Relaxed structures: W(110) on HfO2(−111) (baddeleyite structure)

The metal film is strained to fit the substrate, and the learned potential PET-MAD placed it. DFT then relaxed the substrate's upper half and the film's two nearest planes, with the rest of the film rigid.

The substrate's slab alone (24 Hf and 48 O atoms), relaxed in r2SCAN+rVV10:
72
Lattice="6.7021 0 0 -0.258 13.0265 0 0 0 28.026" pbc="T T F"
O 1.703 1.589 5.5
O 4.925 8.103 5.5
O 4.651 2.442 5.941
O 1.171 8.955 5.941
O 3.186 5.781 6.031
O 6.408 12.294 6.031
Hf 6.648 1.502 6.378
O 0.093 3.618 6.38
Hf 3.168 8.015 6.378
O 3.315 10.131 6.38
Hf 4.805 4.388 6.647
Hf 1.325 10.902 6.647
O 6.168 5.974 6.684
O 2.688 12.487 6.684
Hf 3.057 1.513 6.936
Hf 1.404 5.097 6.925
Hf 6.279 8.026 6.936
Hf 4.626 11.61 6.925
O 2.854 3.661 7.434
O 6.076 10.174 7.434
O 5.052 0.548 7.64
O 1.572 7.061 7.64
O 1.117 1.445 7.983
O 4.339 7.959 7.983
O 5.04 4.091 8.615
O 1.56 10.605 8.615
O 1.119 4.788 8.985
O 4.341 11.302 8.985
O 3.332 1.727 9.221
O -0.148 8.24 9.221
Hf 3.088 3.913 9.527
Hf 6.31 10.426 9.527
O 3.292 5.942 9.63
O -0.188 12.456 9.63
Hf 4.828 0.315 9.787
Hf 1.348 6.828 9.787
Hf 1.358 0.984 9.957
Hf 4.58 7.497 9.957
O 6.114 1.894 10.105
O 2.634 8.407 10.105
Hf 6.303 3.931 10.23
Hf 2.823 10.444 10.23
O 6.098 6.084 10.524
O 2.618 12.597 10.524
O 1.585 3.031 10.762
O 4.807 9.545 10.762
O 4.363 3.739 11.138
O 0.883 10.252 11.138
O 1.595 6.378 11.766
O 4.817 12.892 11.766
O 1.143 0.753 12.1
O 4.365 7.266 12.1
O 6.553 4.163 12.324
O 3.073 10.677 12.324
Hf 1.307 2.723 12.814
Hf 6.361 6.307 12.821
Hf 4.529 9.236 12.814
Hf 2.881 12.82 12.821
O 3.243 1.847 13.067
Hf 4.604 3.433 13.105
O 6.465 8.36 13.067
Hf 1.124 9.947 13.105
O 2.615 4.203 13.366
Hf 2.768 6.32 13.368
O 5.837 10.716 13.366
Hf 5.99 12.834 13.368
O 6.228 2.035 13.71
O 2.748 8.548 13.71
O 4.759 5.381 13.813
O 1.279 11.894 13.813
O 1.012 6.234 14.253
O 4.234 12.747 14.253

The strained film alone (48 W atoms), relaxed in r2SCAN+rVV10:
48
Lattice="6.7021 0 0 -0.258 13.0265 0 0 0 28.026" pbc="T T F"
W 1.121 1.913 16.657
W 4.472 1.913 16.657
W 2.754 4.084 16.657
W 6.105 4.084 16.657
W 1.035 6.255 16.657
W 4.386 6.255 16.657
W 2.668 8.427 16.657
W 6.019 8.427 16.657
W 0.949 10.598 16.657
W 4.3 10.598 16.657
W 2.582 12.769 16.657
W 5.933 12.769 16.657
W 2.782 1.916 18.796
W 6.133 1.916 18.796
W 1.063 4.087 18.796
W 4.414 4.087 18.796
W 2.696 6.258 18.796
W 6.047 6.258 18.796
W 0.977 8.429 18.796
W 4.328 8.429 18.796
W 2.61 10.6 18.796
W 5.961 10.6 18.796
W 0.891 12.771 18.796
W 4.242 12.771 18.796
W 1.106 1.917 21.012
W 4.457 1.917 21.012
W 2.738 4.088 21.012
W 6.089 4.088 21.012
W 1.02 6.26 21.012
W 4.371 6.26 21.012
W 2.652 8.431 21.012
W 6.003 8.431 21.012
W 0.934 10.602 21.012
W 4.285 10.602 21.012
W 2.566 12.773 21.012
W 5.917 12.773 21.012
W 2.781 1.917 23.248
W 6.132 1.917 23.248
W 1.063 4.088 23.248
W 4.414 4.088 23.248
W 2.695 6.26 23.248
W 6.046 6.26 23.248
W 0.977 8.431 23.248
W 4.328 8.431 23.248
W 2.609 10.602 23.248
W 5.96 10.602 23.248
W 0.891 12.773 23.248
W 4.242 12.773 23.248
